Relaxed surfaces of MoTa (Pm-3m)

Miller indices refer to the conventional cell with roughly a = 3.2 Å. A slab's termination, or an adsorbate's site, needn't be the most stable one. Unless it was free, the lattice is the bulk crystal's, which may come from another functional.

A (110) slab (4 Mo and 4 Ta atoms), relaxed in r2SCAN:
8
Lattice="3.2152 0 0 0 4.5469 0 0 0 21.7204" pbc="T T F"
Mo 0 0 7.469
Ta 1.608 2.273 7.539
Ta 1.608 0 9.709
Mo 0 2.273 9.716
Mo 0 0 12.005
Ta 1.608 2.273 12.012
Ta 1.608 0 14.182
Mo 0 2.273 14.251

A (110) slab with H added as an adsorbate (1 H, 8 Mo and 8 Ta atoms), relaxed in r2SCAN with the first 8 atoms held:
17
Lattice="3.2152 4.5469 0 -3.2152 4.5469 0 0 0 21.7204" pbc="T T F"
Mo 0 0 6.219
Mo 0 4.547 6.219
Ta -1.608 2.273 6.289
Ta 1.608 2.273 6.289
Mo 0 2.273 8.466
Ta -1.608 4.547 8.459
Ta 1.608 4.547 8.459
Mo 0 6.82 8.466
Mo 0 4.542 10.743
Ta -1.607 6.816 10.763
Ta 1.607 6.816 10.763
Mo 0 9.087 10.77
Mo 0 2.277 12.986
Ta -1.595 4.529 12.966
Ta 1.595 4.529 12.966
Mo 0 6.78 12.986
H 0 0.633 14.05

A (110) slab with H added as an adsorbate (1 H, 8 Mo and 8 Ta atoms), relaxed in r2SCAN with the first 8 atoms held:
17
Lattice="3.2152 4.5469 0 -3.2152 4.5469 0 0 0 21.7204" pbc="T T F"
Mo 0 0 6.219
Mo 0 4.547 6.219
Ta -1.608 2.273 6.289
Ta 1.608 2.273 6.289
Mo 0 2.273 8.466
Ta -1.608 4.547 8.459
Ta 1.608 4.547 8.459
Mo 0 6.82 8.466
Ta -1.608 2.274 10.745
Ta 1.608 2.275 10.77
Mo -3.214 4.546 10.76
Mo -0.001 4.546 10.76
Ta -1.608 4.53 12.941
Ta 1.608 4.579 12.934
Mo -0.026 2.275 13.031
Mo 0.026 6.822 13.031
H -1.608 6.299 13.997

A (110) slab with H added as an adsorbate (1 H, 8 Mo and 8 Ta atoms), relaxed in r2SCAN with the first 8 atoms held:
17
Lattice="3.2152 4.5469 0 -3.2152 4.5469 0 0 0 21.7204" pbc="T T F"
Mo 0 0 6.219
Mo 0 4.547 6.219
Ta -1.608 2.273 6.289
Ta 1.608 2.273 6.289
Mo 0 2.273 8.466
Ta -1.608 4.547 8.459
Ta 1.608 4.547 8.459
Mo 0 6.82 8.466
Mo 0 4.547 10.731
Mo 0 0 10.772
Ta -1.608 2.273 10.767
Ta 1.608 2.273 10.767
Ta -1.579 4.547 12.948
Ta 1.579 4.547 12.948
Mo 0 2.293 13.008
Mo 0 6.801 13.008
H 0 0 14.083

A (110) slab with N added as an adsorbate (8 Mo, 1 N and 8 Ta atoms), relaxed in r2SCAN with the first 8 atoms held:
17
Lattice="3.2152 4.5469 0 -3.2152 4.5469 0 0 0 21.7204" pbc="T T F"
Mo 0 0 6.219
Mo 0 4.547 6.219
Ta -1.608 2.273 6.289
Ta 1.608 2.273 6.289
Mo 0 2.273 8.466
Ta -1.608 4.547 8.459
Ta 1.608 4.547 8.459
Mo 0 6.82 8.466
Ta -1.609 2.281 10.74
Ta -1.609 6.811 10.748
Mo 0.006 4.543 10.767
Mo 3.207 4.543 10.767
Ta 1.605 4.609 12.875
Mo 0.051 2.246 13.054
Ta -1.61 4.452 13.051
Mo -0.058 6.793 13.056
N -1.612 6.224 14.104

A (110) slab with N added as an adsorbate (8 Mo, 1 N and 8 Ta atoms), relaxed in r2SCAN with the first 8 atoms held:
17
Lattice="3.2152 4.5469 0 -3.2152 4.5469 0 0 0 21.7204" pbc="T T F"
Mo 0 0 6.219
Mo 0 4.547 6.219
Ta -1.608 2.273 6.289
Ta 1.608 2.273 6.289
Mo 0 2.273 8.466
Ta -1.608 4.547 8.459
Ta 1.608 4.547 8.459
Mo 0 6.82 8.466
Mo 0 0.003 10.743
Mo 0 4.542 10.737
Ta -1.601 6.826 10.771
Ta 1.601 6.826 10.771
Ta -1.58 4.557 12.994
Ta 1.58 4.557 12.994
Mo 0 6.851 12.957
Mo 0 2.268 13.078
N 0 0.443 14.069

A (110) slab with N added as an adsorbate (8 Mo, 1 N and 8 Ta atoms), relaxed in r2SCAN with the first 8 atoms held:
17
Lattice="3.2152 4.5469 0 -3.2152 4.5469 0 0 0 21.7204" pbc="T T F"
Mo 0 0 6.219
Mo 0 4.547 6.219
Ta -1.608 2.273 6.289
Ta 1.608 2.273 6.289
Mo 0 2.273 8.466
Ta -1.608 4.547 8.459
Ta 1.608 4.547 8.459
Mo 0 6.82 8.466
Mo 0 0 10.739
Mo 0 4.547 10.721
Ta -1.608 2.273 10.779
Ta 1.608 2.273 10.779
Mo 0 2.192 13.028
Ta -1.537 4.547 12.993
Ta 1.537 4.547 12.993
Mo 0 6.902 13.028
N 0 0 14.043
